Relaxed structures: P21/c La2SiO5(100) on Fd-3m Gd2Ti2O7(100)

1 cell of La2SiO5(100) on 1 of Gd2Ti2O7(100), with [010] along [011]; the film is strained by +2.2% and −4.5% in the plane and +1.5% along its normal. The learned potential PET-MAD placed the film on the substrate, for up to three pairs of terminations. DFT then relaxed up to 6 Å on each side of the interface, with the rest of the substrate held and the rest of the film rigid, and the same atoms of each slab alone.

The interface (16 Gd, 24 La, 116 O, 12 Si and 16 Ti atoms), relaxed in r2SCAN+rVV10:
184
Lattice="7.1646 0 0 0 7.1646 0 0 0 60.48" pbc="T T F"
O 5.513 2.291 6.716
Gd 5.752 0.437 7.968
Ti 5.379 3.554 7.97
O 6.356 5.143 8.453
O 3.74 3.996 8.571
O 3.885 0.129 8.87
O 1.278 2.473 8.995
O 5.597 2.273 9.244
O 0.008 0.127 9.601
Gd 3.258 2.054 9.833
Ti 7.054 5.514 10.226
Gd 3.554 5.621 10.23
Ti 0.162 1.99 10.276
O 0 3.735 11.127
O 1.519 5.792 11.198
O 5.591 5.749 11.26
O 3.566 3.656 11.385
O 1.574 1.573 11.455
O 5.838 1.506 11.61
O 3.573 7.155 12.003
Ti 1.835 0.036 12.72
Ti 5.386 0.123 12.698
Gd 5.361 3.546 12.656
Gd 1.836 3.604 12.72
O 0 0 13.485
O 2.122 1.461 13.953
O 5.043 1.461 13.953
O 0 3.582 13.953
O 2.122 5.704 13.953
O 5.043 5.704 13.953
O 3.582 3.582 14.42
Gd 0 1.791 15.219
Ti 3.582 1.791 15.219
Gd 0 5.373 15.219
Ti 3.582 5.373 15.219
O 3.582 0 16.018
O 0 0 16.486
O 2.122 2.122 16.486
O 5.043 2.122 16.486
O 2.122 5.043 16.486
O 5.043 5.043 16.486
O 0 3.582 16.953
Gd 1.791 0 17.752
Gd 5.373 0 17.752
Ti 1.791 3.582 17.752
Ti 5.373 3.582 17.752
O 3.582 3.582 18.551
O 3.582 0 19.019
O 1.461 2.122 19.019
O 5.704 2.122 19.019
O 1.461 5.043 19.019
O 5.704 5.043 19.019
O 0 0 19.486
Ti 0 1.791 20.285
Gd 3.582 1.791 20.285
Ti 0 5.373 20.285
Gd 3.582 5.373 20.285
O 0 3.582 21.084
O 1.461 1.461 21.552
O 5.704 1.461 21.552
O 3.582 3.582 21.552
O 1.461 5.704 21.552
O 5.704 5.704 21.552
O 3.582 0 22.019
Gd 5.413 3.649 22.844
Ti 1.803 7.087 22.769
Ti 5.39 7.146 22.765
Gd 1.771 3.69 22.901
O 7.159 7.153 23.375
O 2.242 5.739 23.988
O 2.024 1.505 24.141
O 5.079 1.427 24.205
O 7.136 3.571 24.221
O 5.137 5.699 24.183
O 3.619 3.568 24.415
Gd 7.14 1.442 25.128
Ti 3.493 1.76 25.201
Ti 3.673 5.331 25.307
O 3.456 7.163 25.943
Gd 6.851 5.021 25.994
O 2.021 4.944 26.482
O 0.172 7.105 26.727
O 4.762 4.928 26.788
O 3.097 2.41 26.865
O 0.349 2.762 26.866
Ti 1.796 3.542 27.666
Gd 2.124 6.933 27.713
O 0.092 4.531 28.395
O 1.877 1.991 29.129
O 2.319 4.955 29.114
O 3.953 0.381 29.198
La 6.587 1.798 29.299
La 4.978 5.247 29.251
O 4.422 2.91 29.754
O 0.026 6.589 29.799
Si 3.313 1.714 29.896
Si 0.816 5.095 29.972
O 7.019 3.897 30.666
O 3.037 1.604 31.49
O 6.544 1.577 31.536
O 1.518 5.446 31.494
O 4.801 5.486 31.542
La 4.9 3.157 32.381
La 6.73 6.658 32.461
La 1.254 2.897 32.71
La 3.11 6.474 32.816
O 1.273 0.648 33.646
O 3.106 4.092 33.594
O 4.972 0.883 33.703
O 6.561 4.383 33.671
O 0.911 3.018 35.238
Si 4.575 0.667 35.275
Si 6.953 4.223 35.254
O 3.553 6.542 35.252
O 0.605 5.517 35.816
O 3.645 1.878 35.851
La 1.41 0.758 36.08
La 2.944 4.323 36.072
O 5.848 0.518 36.248
O 5.699 3.939 36.217
O 2.244 2.685 37.925
O 2.101 6.109 37.896
La 5 2.304 38.072
La 6.541 5.867 38.066
O 0.175 1.106 38.332
O 4.304 4.747 38.293
O 4.397 0.082 38.891
Si 0.992 2.401 38.891
O 7.037 3.608 38.909
Si 3.374 5.958 38.869
O 1.365 2.228 40.482
O 4.861 2.449 40.505
O 3.011 5.744 40.458
O 6.671 6.032 40.489
La 4.861 0.168 41.353
La 6.658 3.753 41.378
La 3.086 3.43 41.721
La 1.287 7.008 41.697
O 3.084 1.154 42.566
O 6.583 1.372 42.592
O 1.278 4.733 42.586
O 4.936 5.02 42.614
Si 6.953 1.196 44.183
O 3.553 3.515 44.181
Si 4.575 4.805 44.204
O 0.911 7.156 44.166
O 0.605 2.491 44.745
O 3.645 6.016 44.78
La 2.944 1.296 45.001
La 1.41 4.896 45.009
O 5.699 0.913 45.145
O 5.848 4.656 45.177
O 2.101 3.082 46.825
O 2.244 6.823 46.854
La 6.541 2.841 46.995
La 5 6.442 47.001
O 4.304 1.72 47.222
O 0.175 5.244 47.26
O 7.037 0.582 47.837
Si 3.374 2.932 47.798
O 4.397 4.22 47.82
Si 0.992 6.539 47.82
O 2.981 2.739 49.373
O 6.681 3.009 49.405
O 1.379 6.364 49.397
O 4.825 6.601 49.421
La 6.588 0.736 50.292
La 4.913 4.32 50.274
La 1.28 4.019 50.64
La 3.068 0.442 50.662
O 1.207 1.692 51.501
O 4.784 2.071 51.526
O 3.139 5.255 51.501
O 6.728 5.631 51.509
O 3.518 0.485 53.12
O 0.843 4.07 53.114
Si 7.014 5.402 53.15
Si 4.5 1.826 53.165
O 0.878 6.532 53.736
O 5.932 1.646 53.85
La 1.095 1.734 53.774
O 3.466 2.941 53.767
O 5.582 5.22 53.835
La 3.252 5.308 53.77

The strained slab of P21/c La2SiO5(100) alone (24 La, 60 O and 12 Si atoms), relaxed in r2SCAN+rVV10:
96
Lattice="7.1646 0 0 0 7.1646 0 0 0 38.4" pbc="T T F"
O 4.452 0.638 6.948
O 1.977 1.925 6.861
O 2.349 5.512 6.875
La 6.83 1.848 6.979
O 7.044 4.215 6.979
La 4.663 5.437 6.982
Si 3.41 1.752 7.555
O 4.403 3.092 7.593
Si 0.917 5.341 7.571
O 7.082 6.675 7.602
O 3.13 1.513 9.195
O 6.711 1.881 9.247
O 1.2 5.115 9.213
O 4.785 5.481 9.248
La 4.851 3.142 10.064
La 6.641 6.728 10.084
La 1.322 2.851 10.45
La 3.016 6.432 10.468
O 1.237 0.572 11.322
O 3.098 4.147 11.302
O 6.547 4.384 11.332
O 4.934 0.847 11.355
Si 4.549 0.65 12.939
O 0.885 3.001 12.902
Si 6.927 4.206 12.918
O 3.527 6.525 12.916
O 3.619 1.861 13.515
O 0.579 5.501 13.48
La 1.383 0.742 13.744
La 2.918 4.306 13.736
O 5.822 0.501 13.912
O 5.673 3.923 13.88
O 2.217 2.669 15.589
O 2.075 6.092 15.56
La 4.974 2.287 15.736
La 6.515 5.85 15.73
O 0.149 1.089 15.995
O 4.278 4.73 15.957
Si 3.347 5.942 16.533
O 4.371 0.065 16.555
Si 0.966 2.385 16.555
O 7.011 3.592 16.572
O 1.339 2.211 18.145
O 2.985 5.728 18.122
O 4.835 2.432 18.169
O 6.645 6.015 18.153
La 4.835 0.151 19.017
La 6.632 3.736 19.042
La 3.06 3.414 19.385
La 1.261 6.991 19.361
O 3.058 1.137 20.23
O 1.252 4.716 20.25
O 6.557 1.356 20.256
O 4.91 5.003 20.277
Si 6.927 1.18 21.847
O 3.527 3.499 21.845
O 0.885 7.139 21.83
Si 4.549 4.788 21.867
O 0.579 2.474 22.408
O 3.619 5.999 22.444
La 2.918 1.28 22.664
La 1.383 4.88 22.673
O 5.673 0.896 22.809
O 5.822 4.639 22.841
O 2.075 3.065 24.488
O 2.217 6.807 24.518
La 6.515 2.824 24.658
La 4.974 6.425 24.665
O 4.278 1.704 24.886
O 0.149 5.227 24.924
O 7.011 0.565 25.501
Si 3.347 2.915 25.462
O 4.371 4.203 25.484
Si 0.966 6.523 25.483
O 2.954 2.723 27.037
O 6.655 2.993 27.069
O 1.353 6.347 27.061
O 4.799 6.584 27.085
La 4.887 4.303 27.937
La 6.562 0.719 27.955
La 3.042 0.426 28.326
La 1.254 4.002 28.304
O 1.181 1.675 29.165
O 4.757 2.054 29.19
O 3.113 5.239 29.165
O 6.702 5.615 29.172
O 3.491 0.469 30.783
Si 4.474 1.81 30.828
O 0.817 4.054 30.778
Si 6.988 5.386 30.814
La 1.069 1.717 31.438
O 3.44 2.925 31.431
La 3.226 5.291 31.434
O 0.852 6.515 31.4
O 5.906 1.629 31.513
O 5.556 5.204 31.499

The interface (16 Gd, 24 La, 116 O, 12 Si and 16 Ti atoms), relaxed in r2SCAN+rVV10:
184
Lattice="7.1646 0 0 0 7.1646 0 0 0 61.44" pbc="T T F"
O 5.03 2.014 6.576
O 5.033 5.145 6.572
Ti 4.949 3.58 7.481
Gd 5.477 7.16 7.491
O 3.422 3.583 8.609
O 3.854 -0.001 8.822
O 5.863 2.287 8.892
O 5.864 4.877 8.89
O 7.136 7.164 9.32
Gd 3.678 1.801 9.986
Gd 3.675 5.367 9.988
Ti 6.974 1.732 10.167
Ti 6.972 5.425 10.17
O 0.037 3.582 10.945
O 1.577 1.48 11.108
O 1.576 5.686 11.108
O 5.633 1.466 11.354
O 3.62 3.581 11.352
O 5.631 5.698 11.353
O 3.606 7.163 11.866
Ti 1.885 0 12.456
Gd 1.781 3.582 12.478
Gd 5.349 3.583 12.596
Ti 5.394 0 12.698
O 0 0 13.345
O 2.122 1.461 13.813
O 5.043 1.461 13.813
O 0 3.582 13.813
O 2.122 5.704 13.813
O 5.043 5.704 13.813
O 3.582 3.582 14.28
Gd 0 1.791 15.08
Ti 3.582 1.791 15.08
Gd 0 5.373 15.08
Ti 3.582 5.373 15.08
O 3.582 0 15.878
O 0 0 16.346
O 2.122 2.122 16.346
O 5.043 2.122 16.346
O 2.122 5.043 16.346
O 5.043 5.043 16.346
O 0 3.582 16.814
Gd 1.791 0 17.613
Gd 5.373 0 17.613
Ti 1.791 3.582 17.613
Ti 5.373 3.582 17.613
O 3.582 3.582 18.412
O 3.582 0 18.879
O 1.461 2.122 18.879
O 5.704 2.122 18.879
O 1.461 5.043 18.879
O 5.704 5.043 18.879
O 0 0 19.347
Ti 0 1.791 20.146
Gd 3.582 1.791 20.146
Ti 0 5.373 20.146
Gd 3.582 5.373 20.146
O 0 3.582 20.945
O 1.461 1.461 21.412
O 5.704 1.461 21.412
O 3.582 3.582 21.412
O 1.461 5.704 21.412
O 5.704 5.704 21.412
O 3.582 0 21.88
Ti 1.787 7.157 22.576
Ti 5.435 0.056 22.703
Gd 1.776 3.635 22.686
Gd 5.379 3.581 22.735
O 0.014 -0.001 23.328
O 2.039 1.475 23.884
O 0.013 3.682 23.905
O 5.174 1.492 24.073
O 2.017 5.706 24.059
O 5.148 5.691 24.072
O 3.579 3.566 24.208
Ti 3.427 1.74 25.029
Ti 3.567 5.445 25.098
Gd 7.135 5.597 25.24
Gd 0.182 1.893 25.295
O 3.619 0.021 25.748
O 2.307 2.171 26.392
O 0.243 0.152 26.53
O 0.22 3.778 26.549
O 3.455 4.613 26.672
Ti 1.859 3.903 27.46
Gd 1.821 0.477 28.261
O 1.426 5.452 28.295
O 1.98 2.795 28.849
O 3.52 0.37 29.891
O 0.471 0.363 30.073
La 0.247 4.875 30.372
O 6.176 2.641 30.476
La 3.75 2.98 30.512
O 2.528 5.185 30.901
O 5.049 5.37 30.881
Si 3.695 6.323 30.968
Si 0.146 1.619 31.057
O 1.461 2.571 31.372
O 3.702 6.885 32.534
O 6.959 1.128 32.596
O 0.209 4.96 32.74
O 3.909 3.095 32.789
La 5.144 4.98 33.511
La 1.527 3.141 33.641
La 1.246 6.741 33.89
La 4.852 1.326 33.979
O 2.532 1.354 34.787
O 6.419 3.23 34.827
O 2.801 4.882 34.795
O 6.168 6.674 34.83
O 4.934 1.835 36.393
Si 6.224 2.857 36.415
Si 2.615 5.235 36.395
O 1.411 6.357 36.378
O 0.271 1.927 36.992
O 3.91 6.052 36.956
La 2.716 1.226 37.212
La 6.315 6.856 37.221
O 2.332 3.981 37.357
O 6.075 4.129 37.389
O 4.501 0.383 39.037
O 1.078 0.525 39.066
La 0.696 3.282 39.213
La 4.26 4.823 39.206
O 3.139 2.586 39.434
O 6.663 5.622 39.472
Si 4.351 1.655 40.01
O 5.639 2.679 40.032
O 2.001 5.319 40.049
Si 0.794 6.439 40.031
O 4.137 1.293 41.599
O 0.841 3.143 41.645
O 4.424 4.953 41.63
O 0.62 6.812 41.622
La 5.725 3.143 42.494
La 2.145 4.94 42.518
La 5.401 6.734 42.838
La 1.823 1.368 42.862
O 6.711 1.365 43.707
O 6.929 4.865 43.733
O 3.125 6.724 43.727
O 3.412 3.217 43.754
O 1.908 1.835 45.321
Si 3.198 2.857 45.344
Si 6.753 5.235 45.324
O 5.549 6.357 45.307
O 4.409 1.927 45.921
O 0.883 6.052 45.885
La 6.854 1.226 46.141
La 3.289 6.856 46.149
O 6.47 3.981 46.286
O 3.049 4.129 46.317
O 1.475 0.383 47.965
O 5.216 0.525 47.994
La 4.834 3.282 48.141
La 1.233 4.823 48.135
O 0.113 2.586 48.363
O 3.636 5.622 48.401
Si 1.324 1.655 48.938
O 2.612 2.679 48.961
O 6.139 5.319 48.978
Si 4.932 6.439 48.96
O 1.132 1.262 50.513
O 1.402 4.963 50.545
O 4.757 6.826 50.538
O 4.993 3.106 50.562
La 2.712 3.195 51.414
La 6.293 4.87 51.432
La 5.999 1.35 51.803
La 2.411 6.726 51.781
O 3.648 1.421 52.642
O 4.024 5.009 52.649
O 0.084 6.653 52.642
O 0.463 3.065 52.667
O 6.042 1.799 54.26
Si 0.219 2.781 54.305
Si 3.795 5.296 54.29
O 2.463 6.289 54.255
La 3.701 1.534 54.911
O 1.334 1.748 54.908
O 4.925 6.324 54.877
La 0.126 6.542 54.915
O 3.613 3.864 54.976
O 0.038 4.214 54.99
